Relaxed structures from a DFT study of Ru on Ga's site in GaN (P63mc)

They can include metastable forms and reference structures, such as a clean host or a free molecule. Learned potentials proposed many of the starting structures, and made any amorphous part.

A periodic cell (Ga149N150Ru, charge +1), relaxed in DD-r2SCAN (18.4% exact exchange):
300
Lattice="15.8551 0 0 -7.9275 13.7309 0 0 0 15.4707" pbc="T T T"
Ga 3.17 1.831 0.002
Ga 6.342 1.831 0.002
Ga 12.683 1.831 -0.001
Ga -1.587 4.578 -0.001
Ga 11.099 4.578 -0.001
Ga -3.172 7.322 -0.001
Ga -0.001 7.323 -0.001
Ga 3.17 7.324 -0.001
Ga 6.342 7.324 -0.001
Ga 9.513 7.323 -0.001
Ga 1.586 10.069 -0.001
Ga 4.756 10.069 -0.001
Ga 7.926 10.069 -0.001
Ga -3.172 12.815 0.002
Ga 3.171 12.815 -0.001
Ga 6.34 12.815 -0.001
N -0.002 1.831 1.944
N 9.513 1.831 1.944
N 12.683 1.831 1.944
N -1.586 4.577 1.944
N 1.584 4.578 1.944
N 4.756 4.578 1.944
N 7.928 4.578 1.944
N 11.098 4.577 1.944
N -3.172 7.323 1.944
N -0.001 7.323 1.944
N 3.17 7.324 1.944
N 6.341 7.324 1.944
N 9.513 7.323 1.944
N -4.757 10.068 1.944
N -1.586 10.068 1.944
N 1.585 10.069 1.944
N 4.756 10.069 1.944
N 7.927 10.069 1.944
N -6.344 12.815 1.944
N 0 12.815 1.944
N 3.171 12.816 1.944
N 6.341 12.816 1.944
N 3.171 1.831 1.953
N 6.341 1.831 1.953
N -3.172 12.816 1.953
Ga 1.579 0.913 2.57
Ga 4.756 0.915 2.574
Ga 7.933 0.913 2.57
Ga 11.1 0.915 2.575
Ga 14.267 0.915 2.575
Ga -0.002 3.663 2.575
Ga 3.169 3.668 2.57
Ga 6.343 3.668 2.57
Ga 9.514 3.663 2.575
Ga 12.683 3.662 2.576
Ga -1.586 6.408 2.576
Ga 1.584 6.41 2.575
Ga 4.756 6.411 2.576
Ga 7.927 6.41 2.575
Ga 11.098 6.408 2.576
Ga -3.172 9.152 2.575
Ga 0.001 9.153 2.575
Ga 3.171 9.154 2.576
Ga 6.341 9.154 2.576
Ga 9.511 9.153 2.575
Ga -4.762 11.896 2.57
Ga -1.581 11.896 2.57
Ga 1.588 11.899 2.576
Ga 4.756 11.899 2.576
Ga 7.924 11.899 2.576
N 1.58 0.913 4.522
N 4.756 0.915 4.547
N 7.932 0.913 4.522
N 11.099 0.915 4.522
N 14.268 0.915 4.522
N -0.001 3.662 4.522
N 3.17 3.667 4.522
N 6.342 3.667 4.522
N 9.513 3.662 4.522
N 12.683 3.662 4.522
N -1.586 6.408 4.522
N 1.585 6.409 4.522
N 4.756 6.408 4.523
N 7.927 6.409 4.522
N 11.098 6.408 4.522
N -3.172 9.154 4.522
N 0 9.154 4.522
N 3.171 9.154 4.522
N 6.341 9.154 4.522
N 9.511 9.153 4.522
N -4.762 11.897 4.522
N -1.581 11.897 4.522
N 1.585 11.9 4.523
N 4.756 11.9 4.522
N 7.926 11.9 4.523
Ga 3.153 1.841 5.117
Ga 6.359 1.841 5.117
Ga -3.172 12.795 5.117
Ga -0.008 1.833 5.151
Ga 9.52 1.833 5.151
Ga 12.683 1.832 5.153
Ga -1.588 4.578 5.154
Ga 1.579 4.583 5.151
Ga 4.756 4.583 5.153
Ga 7.933 4.583 5.151
Ga 11.1 4.578 5.154
Ga -3.172 7.321 5.154
Ga -0.002 7.323 5.153
Ga 3.17 7.325 5.154
Ga 6.342 7.325 5.154
Ga 9.513 7.323 5.153
Ga -4.759 10.062 5.151
Ga -1.584 10.062 5.151
Ga 1.586 10.068 5.154
Ga 4.756 10.069 5.154
Ga 7.925 10.068 5.154
Ga -6.348 12.812 5.153
Ga 0.005 12.812 5.153
Ga 3.173 12.815 5.154
Ga 6.339 12.815 5.154
N -0.002 1.834 7.099
N 3.152 1.841 7.097
N 6.36 1.842 7.097
N 9.514 1.834 7.099
N 12.683 1.833 7.099
N -1.586 4.577 7.1
N 1.582 4.577 7.099
N 4.756 4.578 7.102
N 7.93 4.577 7.099
N 11.098 4.577 7.1
N -3.172 7.323 7.1
N -0.002 7.322 7.099
N 3.169 7.323 7.1
N 6.343 7.323 7.1
N 9.514 7.322 7.099
N -4.756 10.067 7.099
N -1.588 10.067 7.099
N 1.584 10.069 7.1
N 4.756 10.069 7.1
N 7.928 10.069 7.1
N -6.343 12.815 7.102
N -3.172 12.794 7.097
N 0 12.815 7.102
N 3.171 12.817 7.1
N 6.341 12.817 7.1
Ru 4.756 0.915 7.66
Ga 11.105 0.914 7.735
Ga 14.262 0.914 7.735
Ga -0.006 3.665 7.738
Ga 9.518 3.665 7.738
Ga 12.684 3.663 7.735
Ga -1.587 6.407 7.735
Ga 1.582 6.414 7.736
Ga 4.756 6.419 7.736
Ga 7.929 6.414 7.736
Ga 11.099 6.407 7.735
Ga -3.172 9.147 7.738
Ga 0.004 9.149 7.735
Ga 9.508 9.149 7.736
Ga 3.171 9.155 7.734
Ga 6.34 9.155 7.734
Ga 1.595 11.895 7.736
Ga 4.756 11.899 7.734
Ga 7.917 11.895 7.736
Ga 1.545 0.9 7.752
Ga 7.967 0.9 7.752
Ga 3.164 3.704 7.752
Ga 6.348 3.704 7.752
Ga -4.79 11.873 7.752
Ga -1.553 11.873 7.752
N 4.756 0.916 9.649
N 1.581 0.914 9.683
N 7.93 0.914 9.683
N 11.098 0.915 9.678
N 14.269 0.915 9.678
N 0 3.662 9.68
N 3.17 3.666 9.683
N 6.342 3.666 9.683
N 9.512 3.662 9.68
N 12.683 3.662 9.679
N -1.586 6.408 9.679
N 1.585 6.408 9.678
N 4.756 6.408 9.679
N 7.927 6.408 9.678
N 11.098 6.408 9.679
N -3.172 9.154 9.68
N 0 9.154 9.678
N 3.17 9.154 9.678
N 6.341 9.154 9.678
N 9.512 9.154 9.678
N -4.761 11.898 9.683
N -1.583 11.898 9.683
N 1.585 11.9 9.679
N 4.756 11.9 9.678
N 7.927 11.9 9.679
Ga -0.009 1.834 10.32
Ga 3.153 1.841 10.317
Ga 6.358 1.841 10.317
Ga 9.521 1.834 10.32
Ga 12.683 1.832 10.315
Ga -1.588 4.578 10.315
Ga 1.578 4.583 10.32
Ga 4.756 4.584 10.324
Ga 7.934 4.583 10.32
Ga 11.1 4.578 10.315
Ga -3.172 7.321 10.315
Ga -0.001 7.323 10.315
Ga 3.17 7.325 10.315
Ga 6.342 7.325 10.315
Ga 9.513 7.323 10.315
Ga -4.759 10.061 10.32
Ga -1.585 10.061 10.32
Ga 1.586 10.068 10.315
Ga 4.756 10.069 10.314
Ga 7.925 10.068 10.315
Ga -6.349 12.812 10.324
Ga -3.172 12.796 10.316
Ga 0.006 12.812 10.324
Ga 3.172 12.815 10.315
Ga 6.339 12.815 10.315
N 0 1.831 12.26
N 3.174 1.829 12.253
N 6.338 1.829 12.253
N 9.512 1.831 12.26
N 12.683 1.831 12.258
N -1.586 4.577 12.258
N 1.585 4.576 12.26
N 4.756 4.577 12.262
N 7.927 4.576 12.26
N 11.098 4.577 12.258
N -3.172 7.323 12.258
N -0.001 7.323 12.258
N 3.17 7.323 12.258
N 6.341 7.323 12.258
N 9.512 7.323 12.258
N -4.757 10.07 12.26
N -1.587 10.07 12.26
N 1.585 10.07 12.258
N 4.756 10.069 12.257
N 7.927 10.07 12.258
N -6.342 12.816 12.262
N -3.172 12.819 12.253
N -0.001 12.816 12.262
N 3.17 12.816 12.258
N 6.342 12.816 12.258
Ga 1.583 0.915 12.895
Ga 4.756 0.915 12.898
Ga 7.929 0.915 12.895
Ga 11.099 0.915 12.894
Ga 14.267 0.915 12.894
Ga -0.002 3.663 12.895
Ga 3.17 3.663 12.895
Ga 6.342 3.663 12.895
Ga 9.514 3.663 12.895
Ga 12.684 3.662 12.893
Ga -1.586 6.408 12.892
Ga 1.585 6.41 12.894
Ga 4.756 6.411 12.894
Ga 7.927 6.41 12.894
Ga 11.098 6.408 12.892
Ga -3.172 9.152 12.894
Ga 0.001 9.153 12.894
Ga 3.171 9.154 12.892
Ga 6.341 9.154 12.892
Ga 9.511 9.153 12.894
Ga -4.758 11.899 12.895
Ga -1.585 11.899 12.895
Ga 1.588 11.899 12.894
Ga 4.756 11.9 12.892
Ga 7.924 11.899 12.894
N 1.586 0.916 14.838
N 4.756 0.915 14.84
N 7.925 0.916 14.838
N 11.098 0.915 14.837
N 14.269 0.915 14.837
N -0.001 3.662 14.837
N 3.17 3.66 14.838
N 6.341 3.66 14.838
N 9.513 3.662 14.837
N 12.683 3.662 14.836
N -1.586 6.408 14.836
N 1.585 6.408 14.837
N 4.756 6.408 14.837
N 7.927 6.408 14.837
N 11.098 6.408 14.836
N -3.172 9.154 14.837
N 0 9.154 14.837
N 3.17 9.154 14.836
N 6.341 9.154 14.836
N 9.512 9.154 14.837
N -4.756 11.901 14.838
N -1.588 11.901 14.838
N 1.585 11.9 14.837
N 4.756 11.9 14.836
N 7.927 11.9 14.837
Ga -0.003 1.832 15.469
Ga 9.514 1.832 15.469
Ga 1.583 4.578 15.469
Ga 4.756 4.579 15.468
Ga 7.929 4.578 15.469
Ga -4.758 10.067 15.469
Ga -1.586 10.067 15.469
Ga -6.344 12.815 15.468
Ga 0.001 12.815 15.468

A periodic cell (Ga149N150Ru, net moment 1 μB), relaxed in DD-r2SCAN (18.4% exact exchange):
300
Lattice="15.8551 0 0 -7.9275 13.7309 0 0 0 15.4707" pbc="T T T"
Ga 6.343 1.831 -0.001
Ga 9.514 1.832 -0.001
Ga 12.684 1.832 -0.001
Ga 1.585 4.579 0.003
Ga 7.928 4.577 -0.001
Ga 11.099 4.577 -0.001
Ga 0.001 7.323 0.003
Ga 3.166 7.321 0.004
Ga 9.511 7.323 -0.001
Ga -4.759 10.069 0
Ga 7.926 10.069 -0.001
Ga -6.344 12.814 0
Ga -3.172 12.815 -0.001
Ga 0 12.817 -0.001
Ga 3.171 12.817 -0.001
Ga 6.341 12.815 -0.001
N 0 1.829 1.942
N 3.171 1.827 1.94
N 6.343 1.831 1.943
N 9.514 1.832 1.944
N 12.685 1.832 1.944
N -1.585 4.578 1.942
N 4.759 4.576 1.939
N 7.929 4.577 1.944
N 11.1 4.578 1.944
N -3.173 7.325 1.942
N 6.34 7.323 1.942
N 9.511 7.324 1.943
N -4.759 10.069 1.944
N -1.589 10.072 1.94
N 1.586 10.073 1.939
N 4.755 10.069 1.942
N 7.925 10.068 1.944
N -6.344 12.814 1.944
N -3.173 12.815 1.942
N 0 12.817 1.943
N 3.171 12.817 1.944
N 6.341 12.814 1.943
N 1.586 4.579 1.953
N 0.002 7.323 1.953
N 3.164 7.319 1.955
Ga 1.586 0.914 2.577
Ga 4.758 0.915 2.575
Ga 7.929 0.917 2.577
Ga 11.1 0.917 2.578
Ga 14.269 0.914 2.576
Ga -0.003 3.658 2.575
Ga 3.177 3.657 2.57
Ga 6.344 3.661 2.577
Ga 9.514 3.662 2.578
Ga 12.685 3.663 2.579
Ga -1.59 6.408 2.575
Ga 1.58 6.405 2.6
Ga 4.757 6.404 2.574
Ga 7.926 6.408 2.576
Ga 11.097 6.409 2.576
Ga -3.172 9.156 2.577
Ga -0.002 9.162 2.57
Ga 3.168 9.157 2.574
Ga 6.34 9.153 2.577
Ga 9.511 9.154 2.578
Ga -4.757 11.9 2.577
Ga -1.586 11.903 2.575
Ga 1.585 11.903 2.577
Ga 4.755 11.9 2.576
Ga 7.926 11.899 2.578
N 1.587 0.913 4.522
N 4.762 0.913 4.518
N 7.931 0.918 4.522
N 11.101 0.918 4.522
N 14.268 0.912 4.521
N 3.186 3.649 4.509
N -0.004 3.653 4.518
N 6.347 3.66 4.521
N 9.516 3.663 4.522
N 12.688 3.664 4.525
N -1.596 6.409 4.518
N 4.759 6.402 4.518
N 7.926 6.407 4.521
N 11.094 6.409 4.52
N -3.173 9.157 4.522
N -0.004 9.174 4.509
N 3.167 9.159 4.518
N 6.338 9.152 4.522
N 9.51 9.154 4.522
N -4.757 11.9 4.522
N -1.585 11.907 4.518
N 1.586 11.905 4.521
N 4.755 11.9 4.521
N 7.926 11.898 4.522
N 1.574 6.402 4.576
Ga 3.184 7.331 5.145
Ga -0.002 1.823 5.155
Ga 3.178 1.822 5.157
Ga 6.345 1.83 5.156
Ga 9.516 1.833 5.156
Ga 12.686 1.833 5.156
Ga 1.596 4.535 5.15
Ga -1.58 4.581 5.158
Ga 4.76 4.572 5.156
Ga 7.93 4.577 5.156
Ga 11.101 4.579 5.156
Ga -3.18 7.326 5.155
Ga 6.342 7.321 5.156
Ga 9.51 7.323 5.155
Ga -0.033 7.354 5.15
Ga -4.76 10.07 5.156
Ga -1.591 10.081 5.157
Ga 1.582 10.076 5.156
Ga 4.754 10.071 5.156
Ga 7.924 10.068 5.156
Ga -6.343 12.813 5.156
Ga -3.171 12.816 5.155
Ga 0 12.819 5.156
Ga 3.172 12.819 5.156
Ga 6.34 12.813 5.155
N -0.006 1.807 7.099
N 3.19 1.793 7.099
N 6.348 1.828 7.101
N 9.518 1.834 7.101
N 12.688 1.835 7.102
N 1.632 4.424 7.082
N -1.569 4.587 7.105
N 4.767 4.566 7.1
N 7.934 4.577 7.101
N 11.104 4.579 7.102
N -3.196 7.331 7.099
N 3.211 7.346 7.09
N 6.342 7.32 7.101
N 9.506 7.324 7.1
N -0.113 7.441 7.082
N -4.765 10.07 7.101
N -1.61 10.106 7.099
N 1.581 10.084 7.101
N 4.753 10.072 7.101
N 7.921 10.066 7.101
N -6.346 12.808 7.101
N -3.175 12.814 7.099
N 0 12.822 7.101
N 3.174 12.822 7.101
N 6.339 12.81 7.1
Ru 1.538 6.382 7.623
Ga 1.59 0.907 7.734
Ga 4.768 0.902 7.738
Ga 7.934 0.919 7.735
Ga 11.103 0.921 7.735
Ga 14.265 0.905 7.737
Ga 0 3.628 7.742
Ga 3.212 3.613 7.749
Ga 6.353 3.658 7.735
Ga 9.519 3.663 7.735
Ga 12.692 3.667 7.735
Ga -1.616 6.425 7.742
Ga 4.763 6.393 7.741
Ga 7.926 6.407 7.736
Ga 11.087 6.41 7.737
Ga -3.177 9.163 7.733
Ga -0.023 9.214 7.749
Ga 3.162 9.167 7.741
Ga 6.336 9.151 7.734
Ga 9.508 9.154 7.734
Ga -4.759 11.899 7.734
Ga -1.592 11.918 7.738
Ga 1.587 11.912 7.735
Ga 4.754 11.9 7.736
Ga 7.924 11.896 7.734
N 1.586 0.912 9.68
N 4.761 0.913 9.683
N 7.931 0.918 9.68
N 11.101 0.918 9.68
N 14.268 0.912 9.681
N 3.182 3.649 9.688
N -0.002 3.654 9.682
N 6.346 3.66 9.681
N 9.516 3.663 9.68
N 12.687 3.664 9.68
N -1.593 6.411 9.682
N 1.573 6.401 9.663
N 4.756 6.403 9.681
N 7.925 6.407 9.681
N 11.095 6.409 9.681
N -3.174 9.157 9.68
N -0.006 9.17 9.688
N 3.166 9.157 9.681
N 6.338 9.152 9.68
N 9.51 9.154 9.68
N -4.757 11.9 9.68
N -1.586 11.906 9.683
N 1.586 11.904 9.681
N 4.755 11.899 9.681
N 7.925 11.898 9.68
Ga 0 1.825 10.316
Ga 3.173 1.822 10.32
Ga 6.345 1.83 10.315
Ga 9.515 1.833 10.314
Ga 12.686 1.833 10.314
Ga -1.583 4.579 10.314
Ga 1.591 4.57 10.299
Ga 4.76 4.574 10.318
Ga 7.93 4.577 10.314
Ga 11.101 4.578 10.314
Ga -3.176 7.327 10.316
Ga -0.004 7.332 10.299
Ga 3.163 7.319 10.294
Ga 6.339 7.322 10.314
Ga 9.509 7.324 10.315
Ga -4.76 10.07 10.313
Ga -1.593 10.077 10.32
Ga 1.584 10.074 10.318
Ga 4.753 10.068 10.314
Ga 7.924 10.068 10.313
Ga -6.344 12.813 10.313
Ga -3.173 12.815 10.317
Ga 0 12.819 10.315
Ga 3.172 12.818 10.314
Ga 6.34 12.813 10.315
N 3.166 7.321 12.247
N 0 1.829 12.26
N 3.171 1.828 12.263
N 6.343 1.831 12.26
N 9.514 1.832 12.259
N 12.685 1.832 12.258
N -1.584 4.578 12.259
N 1.586 4.577 12.251
N 4.757 4.576 12.262
N 7.928 4.577 12.259
N 11.1 4.578 12.258
N -3.173 7.324 12.26
N -0.001 7.325 12.251
N 6.339 7.322 12.259
N 9.511 7.323 12.259
N -4.759 10.069 12.258
N -1.589 10.071 12.263
N 1.585 10.071 12.262
N 4.754 10.068 12.259
N 7.925 10.068 12.258
N -6.344 12.814 12.258
N -3.173 12.815 12.261
N 0 12.817 12.26
N 3.171 12.817 12.259
N 6.34 12.814 12.259
Ga 1.584 0.913 12.893
Ga 4.758 0.915 12.893
Ga 7.929 0.917 12.892
Ga 11.099 0.917 12.892
Ga 14.269 0.915 12.892
Ga 0.002 3.662 12.89
Ga 3.169 3.661 12.891
Ga 6.343 3.661 12.892
Ga 9.514 3.662 12.892
Ga 12.685 3.663 12.891
Ga -1.585 6.41 12.89
Ga 1.583 6.407 12.887
Ga 4.751 6.408 12.889
Ga 7.925 6.407 12.892
Ga 11.097 6.408 12.892
Ga 3.169 9.15 12.889
Ga -3.174 9.155 12.893
Ga -0.002 9.153 12.891
Ga 6.34 9.153 12.891
Ga 9.511 9.154 12.892
Ga -4.759 11.9 12.892
Ga -1.586 11.902 12.893
Ga 1.585 11.902 12.892
Ga 4.755 11.899 12.892
Ga 7.926 11.899 12.892
N 1.584 0.914 14.837
N 4.757 0.915 14.837
N 7.929 0.916 14.837
N 11.099 0.916 14.837
N 14.269 0.915 14.837
N 0.001 3.662 14.837
N 3.169 3.662 14.837
N 6.343 3.662 14.836
N 9.514 3.662 14.837
N 12.684 3.662 14.836
N -1.585 6.409 14.837
N 1.583 6.407 14.835
N 4.752 6.409 14.836
N 7.926 6.408 14.836
N 11.097 6.408 14.837
N -3.174 9.155 14.837
N -0.001 9.153 14.837
N 3.169 9.15 14.836
N 6.34 9.154 14.836
N 9.511 9.154 14.836
N -4.758 11.9 14.837
N -1.586 11.902 14.837
N 1.585 11.902 14.836
N 4.755 11.899 14.836
N 7.926 11.899 14.836
Ga 0 1.83 15.469
Ga 3.17 1.829 15.467
Ga -1.585 4.578 15.468
Ga 4.757 4.577 15.466
Ga -3.172 7.324 15.469
Ga 6.34 7.323 15.468
Ga -1.588 10.07 15.467
Ga 1.585 10.07 15.466
Ga 4.755 10.068 15.468

A periodic cell (Ga149N150Ru, charge -1, net moment 4 μB), relaxed in DD-r2SCAN (18.4% exact exchange):
300
Lattice="15.8551 0 0 -7.9275 13.7309 0 0 0 15.4707" pbc="T T T"
Ru -0.007 1.834 0.029
Ga 6.352 1.832 0.002
Ga 9.501 1.833 0.001
Ga 7.925 4.58 0
Ga -3.179 7.331 0.001
Ga 3.174 7.329 0
Ga 6.341 7.323 -0.001
Ga 9.509 7.324 0
Ga -4.753 10.06 0.002
Ga 4.753 10.064 0
N 6.348 1.832 1.948
N 9.511 1.833 1.948
N 12.682 1.828 1.947
N -1.585 4.58 1.947
N 1.587 4.581 1.943
N 4.756 4.577 1.945
N 7.927 4.579 1.946
N 11.098 4.577 1.945
N -3.174 7.324 1.948
N 0 7.324 1.943
N 3.173 7.325 1.947
N 6.342 7.323 1.945
N 9.511 7.322 1.946
N -4.755 10.063 1.948
N -1.586 10.068 1.945
N 1.586 10.069 1.944
N 4.756 10.066 1.947
N 7.927 10.069 1.945
N -3.168 12.814 1.945
N 0.001 12.816 1.945
N 3.17 12.815 1.943
N 6.339 12.812 1.943
N 3.183 1.828 1.95
N -6.334 12.806 1.95
N 0.014 1.822 2.165
Ga 1.605 0.904 2.61
Ga 4.762 0.915 2.578
Ga 7.929 0.915 2.58
Ga 11.1 0.916 2.576
Ga 14.271 0.91 2.597
Ga 0.005 3.663 2.597
Ga 3.165 3.657 2.574
Ga 6.341 3.662 2.577
Ga 9.514 3.662 2.577
Ga 12.691 3.657 2.574
Ga -1.586 6.405 2.576
Ga 1.586 6.406 2.574
Ga 4.756 6.407 2.576
Ga 7.927 6.408 2.578
Ga 11.098 6.406 2.577
Ga -3.17 9.152 2.58
Ga 0 9.152 2.575
Ga 3.171 9.154 2.578
Ga 6.342 9.155 2.576
Ga 9.512 9.154 2.577
Ga -4.754 11.896 2.578
Ga -1.585 11.899 2.576
Ga 1.587 11.9 2.575
Ga 4.758 11.9 2.574
Ga 7.928 11.907 2.574
N 4.763 0.914 4.525
N 7.928 0.914 4.525
N 11.093 0.915 4.523
N 3.171 3.662 4.525
N 6.343 3.662 4.523
N 9.511 3.662 4.523
N 12.683 3.662 4.524
N -1.588 6.412 4.523
N 1.587 6.412 4.522
N 4.757 6.408 4.523
N 7.927 6.408 4.524
N 11.097 6.409 4.523
N -3.17 9.154 4.525
N 0 9.155 4.521
N 3.17 9.154 4.523
N 6.342 9.153 4.523
N 9.513 9.153 4.523
N -4.752 11.894 4.525
N -1.584 11.899 4.523
N 1.585 11.899 4.521
N 4.754 11.896 4.522
N 7.927 11.899 4.525
N 1.608 0.902 4.56
N 14.251 0.904 4.554
N 0 3.683 4.554
Ga 0 1.83 5.132
Ga 3.179 1.831 5.165
Ga 6.344 1.831 5.156
Ga 9.512 1.831 5.155
Ga 12.679 1.83 5.162
Ga -1.588 4.581 5.162
Ga 1.587 4.581 5.163
Ga 4.755 4.577 5.154
Ga 7.927 4.577 5.156
Ga 11.099 4.577 5.153
Ga -3.172 7.323 5.155
Ga 0 7.323 5.153
Ga 3.171 7.324 5.154
Ga 6.341 7.323 5.156
Ga 9.512 7.323 5.156
Ga -4.756 10.067 5.156
Ga -1.585 10.069 5.156
Ga 1.585 10.069 5.155
Ga 4.756 10.069 5.154
Ga 7.927 10.07 5.154
Ga -6.338 12.808 5.165
Ga -3.17 12.814 5.156
Ga 0 12.814 5.156
Ga 3.171 12.815 5.153
Ga 6.339 12.811 5.163
N 0 1.83 7.092
N 3.177 1.832 7.108
N 6.343 1.831 7.101
N 9.511 1.832 7.1
N 12.678 1.833 7.106
N -1.59 4.581 7.106
N 1.59 4.581 7.107
N 4.759 4.579 7.099
N 7.927 4.578 7.101
N 11.094 4.579 7.098
N -3.173 7.324 7.1
N 0 7.325 7.098
N 3.172 7.324 7.099
N 6.342 7.323 7.101
N 9.512 7.323 7.101
N -4.757 10.067 7.101
N -1.586 10.069 7.101
N 1.585 10.07 7.101
N 4.756 10.068 7.099
N 7.927 10.066 7.099
N -6.341 12.809 7.108
N -3.17 12.814 7.101
N 0 12.815 7.101
N 3.169 12.814 7.098
N 6.341 12.81 7.107
Ga 1.583 0.916 7.728
Ga 4.759 0.914 7.736
Ga 7.927 0.915 7.735
Ga 11.096 0.914 7.733
Ga 14.271 0.917 7.727
Ga -0.001 3.659 7.727
Ga 3.174 3.663 7.734
Ga 6.341 3.662 7.735
Ga 9.512 3.662 7.734
Ga 12.68 3.664 7.731
Ga -1.586 6.41 7.733
Ga 1.585 6.41 7.734
Ga 4.756 6.408 7.734
Ga 7.927 6.408 7.735
Ga 11.097 6.408 7.734
Ga -3.172 9.154 7.735
Ga 0 9.154 7.735
Ga 3.171 9.154 7.734
Ga 6.341 9.154 7.734
Ga 9.512 9.154 7.735
Ga -4.755 11.898 7.736
Ga -1.586 11.9 7.736
Ga 1.585 11.9 7.735
Ga 4.754 11.899 7.734
Ga 7.927 11.896 7.734
N 1.586 0.915 9.672
N 4.76 0.913 9.678
N 7.926 0.915 9.679
N 11.092 0.913 9.674
N 14.267 0.915 9.671
N -0.001 3.663 9.671
N 3.175 3.663 9.672
N 6.342 3.662 9.679
N 9.511 3.662 9.678
N 12.677 3.665 9.669
N -1.587 6.414 9.674
N 1.585 6.414 9.674
N 4.756 6.408 9.678
N 7.926 6.408 9.679
N 11.096 6.409 9.678
N -3.172 9.155 9.679
N -0.001 9.155 9.68
N 3.17 9.154 9.678
N 6.341 9.154 9.678
N 9.512 9.154 9.679
N -4.753 11.898 9.678
N -1.586 11.9 9.681
N 1.584 11.9 9.68
N 4.751 11.898 9.674
N 7.928 11.895 9.672
Ga 0 1.831 10.314
Ga 3.171 1.832 10.307
Ga 6.341 1.831 10.315
Ga 9.512 1.831 10.314
Ga 12.679 1.834 10.3
Ga -1.591 4.579 10.3
Ga 1.588 4.579 10.301
Ga 4.755 4.577 10.315
Ga 7.926 4.577 10.314
Ga 11.097 4.578 10.314
Ga -3.172 7.324 10.314
Ga -0.001 7.323 10.315
Ga 3.17 7.324 10.314
Ga 6.34 7.324 10.314
Ga 9.512 7.324 10.314
Ga -4.757 10.07 10.315
Ga -1.586 10.069 10.315
Ga 1.585 10.069 10.315
Ga 4.755 10.07 10.314
Ga 7.927 10.07 10.315
Ga -6.343 12.814 10.307
Ga -3.172 12.816 10.317
Ga -0.001 12.816 10.315
Ga 3.171 12.816 10.315
Ga 6.341 12.812 10.301
N 3.18 1.836 12.241
N 12.667 1.84 12.232
N -1.602 4.586 12.232
N 1.598 4.585 12.233
N -6.343 12.805 12.241
N 6.341 12.8 12.233
N -0.001 1.831 12.255
N 6.343 1.832 12.256
N 9.508 1.833 12.255
N 4.758 4.579 12.258
N 7.925 4.578 12.258
N 11.092 4.58 12.257
N -3.176 7.326 12.255
N -0.002 7.323 12.258
N 3.172 7.325 12.256
N 6.341 7.324 12.258
N 9.51 7.324 12.258
N -4.758 10.067 12.256
N -1.586 10.069 12.259
N 1.584 10.07 12.258
N 4.755 10.067 12.256
N 7.926 10.066 12.258
N -3.172 12.816 12.26
N -0.001 12.816 12.259
N 3.17 12.817 12.258
Ga 1.596 0.909 12.892
Ga 4.754 0.919 12.897
Ga 7.926 0.917 12.893
Ga 11.098 0.92 12.894
Ga 14.25 0.907 12.871
Ga -0.002 3.683 12.87
Ga 3.166 3.66 12.888
Ga 6.34 3.662 12.893
Ga 9.511 3.662 12.893
Ga 12.684 3.661 12.887
Ga -1.59 6.405 12.894
Ga 1.586 6.404 12.894
Ga 4.754 6.408 12.892
Ga 7.926 6.409 12.892
Ga 11.097 6.409 12.892
Ga -3.173 9.154 12.893
Ga -0.001 9.152 12.894
Ga 3.171 9.154 12.893
Ga 6.341 9.155 12.892
Ga 9.512 9.155 12.893
Ga -4.761 11.901 12.897
Ga -1.587 11.901 12.895
Ga 1.586 11.901 12.894
Ga 4.759 11.901 12.894
Ga 7.927 11.905 12.888
N 1.749 0.821 14.784
N 14.102 0.838 14.755
N 4.793 0.915 14.838
N 7.927 0.915 14.836
N 11.06 0.917 14.835
N 3.172 3.664 14.833
N 6.343 3.665 14.838
N 9.506 3.666 14.837
N 12.673 3.668 14.833
N -0.017 3.846 14.755
N -1.607 6.44 14.835
N 1.599 6.432 14.836
N 4.759 6.409 14.837
N 7.925 6.409 14.836
N 11.091 6.411 14.837
N -3.171 9.155 14.836
N 0 9.157 14.837
N 3.17 9.154 14.836
N 6.341 9.151 14.837
N 9.51 9.151 14.838
N -4.738 11.869 14.838
N -1.582 11.898 14.838
N 1.583 11.898 14.837
N 4.742 11.876 14.836
N 7.926 11.898 14.833
Ga 3.19 1.824 15.468
Ga 12.662 1.827 15.465
Ga -1.593 4.597 15.465
Ga 1.576 4.585 15.461
Ga 4.751 4.576 15.468
Ga 11.096 4.578 15.468
Ga -0.002 7.32 15.463
Ga -1.586 10.068 15.469
Ga 1.585 10.069 15.468
Ga 7.925 10.074 15.468
Ga -6.327 12.802 15.467
Ga -3.172 12.816 15.466
Ga 0 12.816 15.469
Ga 3.172 12.818 15.463
Ga 6.33 12.819 15.461
